Relaxed structures from a DFT study of interstitial O in a stack of monoclinic HfO2(010) between Mo(110) electrodes with 5.6 more O per nm²

They can include metastable forms and reference structures, such as a clean host or a free molecule. Learned potentials proposed many of the starting structures, and made any amorphous part.

A periodic cell (Hf56Mo75O125), relaxed in HSE06:
256
Lattice="10.59 0 0 -1.6816 10.0883 0 -0.1836 -0.7258 30.254" pbc="T T T"
Mo 7.861 5.652 0.045
Mo 7.594 0.51 0.115
Mo 4.971 2.498 0.077
Mo 7.635 3.086 0.111
Mo -0.17 3.837 0.15
Mo -0.065 6.485 0.102
Mo 8.111 8.335 0.075
Mo 0.186 9.135 0.146
Mo 3.755 3.442 2.143
Mo 3.997 6.125 2.135
Mo 4.229 8.794 2.124
Mo 0.774 0.05 2.164
Mo 3.487 0.724 2.182
Mo 6.176 1.389 2.165
Mo 8.962 2.094 2.248
Mo 1.016 2.722 2.192
Mo 9.144 4.78 2.249
Mo 1.301 5.457 2.234
Mo 6.667 6.783 2.224
Mo -1.166 7.42 2.23
Mo 1.531 8.102 2.217
Mo 6.993 9.501 2.154
Mo 6.454 4.104 2.256
Mo 7.416 0.409 4.38
Mo 10.111 1.07 4.397
Mo 2.251 1.751 4.389
Mo 4.953 2.427 4.364
Mo 7.671 3.103 4.391
Mo -0.192 3.765 4.422
Mo 2.516 4.472 4.39
Mo 5.203 5.113 4.41
Mo 7.944 5.786 4.422
Mo 0.067 6.457 4.449
Mo 2.79 7.154 4.384
Mo 5.482 7.807 4.394
Mo 8.21 8.48 4.438
Mo 0.311 9.136 4.42
Mo 3.023 9.813 4.37
Mo 6.18 1.393 6.505
Mo 1.041 2.762 6.549
Mo 6.424 4.101 6.533
Mo 0.786 0.053 6.646
Mo 3.494 0.77 6.551
Mo 8.926 2.074 6.587
Mo 3.721 3.441 6.613
Mo 9.19 4.785 6.611
Mo 1.305 5.471 6.615
Mo 6.713 6.796 6.63
Mo 1.581 8.18 6.649
Mo 4.262 8.799 6.581
Mo 6.979 9.474 6.627
Mo 4.007 6.132 6.657
Mo -1.175 7.434 6.682
Mo 5.01 2.453 8.639
Mo 7.325 0.385 8.67
Mo 7.641 2.951 8.708
Mo 7.841 5.598 8.683
Mo 0.305 9.199 8.685
Mo 4.747 -0.16 8.812
Mo 10.182 1.271 8.759
Mo 2.234 1.74 8.772
Mo -0.173 3.914 8.818
Mo 2.39 4.302 8.798
Mo 5.305 5.061 8.81
Mo 2.799 7.217 8.836
Mo 0.147 6.548 8.912
Mo 5.61 7.791 8.855
Mo 8.048 8.596 8.946
O 3.536 5.432 9.98
O 9.431 5.451 10.124
O -0.812 8.061 10.085
O 9.961 0.054 10.3
O 2.152 0.24 10.547
O -0.248 2.637 10.481
O 2.388 2.902 10.501
O 4.267 7.694 10.48
O 5.012 2.833 10.625
O 6.543 5.288 10.553
O 1.462 7.165 10.562
O 6.898 7.917 10.574
O 4.828 -0.031 10.667
O 7.337 0.272 10.714
O 7.756 2.91 10.66
Hf 3.704 1.417 11.451
Hf 8.88 1.374 11.472
Hf 8.046 6.415 11.506
Hf 2.95 6.451 11.701
Hf 0.247 8.734 11.905
Hf 0.99 3.441 11.958
Hf 6.325 3.621 11.962
Hf 5.454 8.778 11.951
O 2.604 4.703 12.59
O 7.946 4.809 12.716
O 3.438 -0.255 12.788
O 8.747 -0.252 12.79
O -1.213 7.386 12.832
O -0.405 2.261 13.027
O 2.229 2.247 13.073
O 4.888 2.31 13.086
O 7.535 2.318 13.135
O 1.456 7.349 13.104
O 6.714 7.321 13.071
O 4.076 7.426 13.082
O 0.877 -0.293 13.324
O 0.046 4.758 13.282
O 5.262 4.838 13.294
O 6.166 -0.243 13.437
Hf 3.659 3.683 14.09
Hf 8.964 3.68 14.087
Hf 8.123 8.724 14.058
Hf 2.81 8.798 14.15
Hf 0.148 6.43 14.508
Hf 5.437 6.469 14.549
Hf 0.967 1.364 14.558
Hf 6.263 1.438 14.577
O 3.697 5.413 15.209
O 9.026 5.4 15.211
O 9.877 0.322 15.266
O 4.571 0.375 15.32
O 2.402 2.788 15.591
O 7.711 2.812 15.625
O -1.053 7.821 15.613
O 1.575 7.845 15.628
O 6.876 7.846 15.598
O -0.235 2.792 15.653
O 5.04 2.844 15.685
O 4.231 7.835 15.701
O 1.919 0.341 16.029
O 7.213 0.365 16.049
O 1.072 5.392 15.987
O 6.37 5.396 16.008
Hf 3.619 1.436 16.735
Hf 8.93 1.412 16.703
Hf 2.797 6.465 16.704
Hf 8.094 6.464 16.682
Hf 1.042 3.677 17.128
Hf 6.345 3.684 17.147
Hf 0.208 8.704 17.133
Hf 5.508 8.726 17.147
O 8.909 -0.308 17.838
O 2.774 4.726 17.806
O 8.073 4.739 17.811
O 3.594 -0.307 17.851
O -0.383 2.299 18.189
O 4.909 2.299 18.209
O -1.224 7.347 18.169
O 4.064 7.34 18.213
O 2.252 2.305 18.276
O 7.557 2.301 18.276
O 1.421 7.33 18.274
O 6.72 7.336 18.266
O 0.971 -0.317 18.642
O 0.131 4.734 18.628
O 5.422 4.739 18.643
O 6.262 -0.317 18.651
Hf 3.691 3.697 19.309
Hf 8.987 3.689 19.294
Hf 2.846 8.729 19.307
Hf 8.15 8.727 19.299
Hf 0.98 1.409 19.741
Hf 6.282 1.417 19.744
Hf 0.145 6.455 19.745
Hf 5.431 6.473 19.74
O 4.554 0.364 20.437
O 9.847 0.367 20.422
O 3.698 5.423 20.418
O 8.995 5.424 20.401
O 2.421 2.8 20.802
O 7.713 2.811 20.785
O 1.574 7.855 20.798
O 6.865 7.862 20.789
O -0.23 2.806 20.866
O 5.063 2.806 20.87
O -1.069 7.845 20.873
O 4.22 7.844 20.902
O 7.204 0.374 21.249
O 1.062 5.412 21.243
O 6.353 5.426 21.236
O 1.905 0.371 21.254
Hf 3.636 1.416 21.907
Hf 8.934 1.432 21.903
Hf 2.788 6.474 21.922
Hf 8.081 6.479 21.897
Hf 1.06 3.663 22.337
Hf 6.35 3.69 22.322
Hf 0.219 8.721 22.344
Hf 5.498 8.731 22.352
O 8.921 -0.295 23.038
O 2.788 4.732 23.013
O 8.083 4.743 22.986
O 3.621 -0.3 23.059
O -0.362 2.283 23.394
O 4.915 2.293 23.387
O 7.566 2.304 23.434
O 1.422 7.342 23.449
O -1.223 7.359 23.403
O 4.057 7.355 23.448
O 2.275 2.294 23.495
O 6.712 7.345 23.45
O 6.249 -0.302 23.84
O 0.149 4.731 23.823
O 5.43 4.73 23.834
O 1.015 -0.31 23.873
Hf 3.694 3.682 24.489
Hf 8.995 3.699 24.468
Hf 2.861 8.77 24.544
Hf 8.175 8.761 24.485
Hf 6.266 1.449 24.925
Hf 0.158 6.437 24.926
Hf 5.447 6.451 24.943
Hf 1.025 1.395 25.007
O 9.01 5.426 25.598
O 9.953 0.321 25.714
O 3.733 5.36 25.652
O 4.611 0.364 25.76
O 7.679 2.868 25.913
O 1.601 7.796 25.947
O 6.927 7.872 25.935
O -0.271 2.808 26.021
O 5.074 2.822 26.037
O 2.379 2.864 26.017
O -1.019 7.843 26.135
O 4.256 7.766 26.212
O 7.291 0.346 26.296
O 6.402 5.478 26.432
O 2.094 0.354 26.505
O 1.03 5.411 26.465
Hf 8.876 1.518 27.067
Hf 2.789 6.36 27.144
Hf 8.14 6.502 27.14
Hf 3.678 1.672 27.174
Hf 5.677 8.763 27.4
Hf 6.411 3.746 27.543
Hf 0.313 8.646 27.465
Hf 0.871 3.618 27.61
O 8.051 4.855 28.27
O 8.686 -0.086 28.424
O 7.411 2.218 28.357
O -0.449 2.203 28.537
O 2.167 2.353 28.547
O 4.727 3.053 28.54
O 6.8 7.399 28.515
O 2.007 7.794 28.477
O 2.165 4.935 28.558
O -0.883 7.222 28.726
O 3.919 0.492 28.897
O 4.223 6.057 28.89
O 1.125 -0.272 28.964
O 4.515 8.791 29.084
Mo 9.93 0.402 30.08
Mo 2.155 1.014 30.21
Mo 2.158 3.67 30.241
Mo 5.017 4.484 30.201
Mo 2.473 6.355 30.178
Mo 5.412 7.071 30.202
Mo 2.672 9.006 30.214
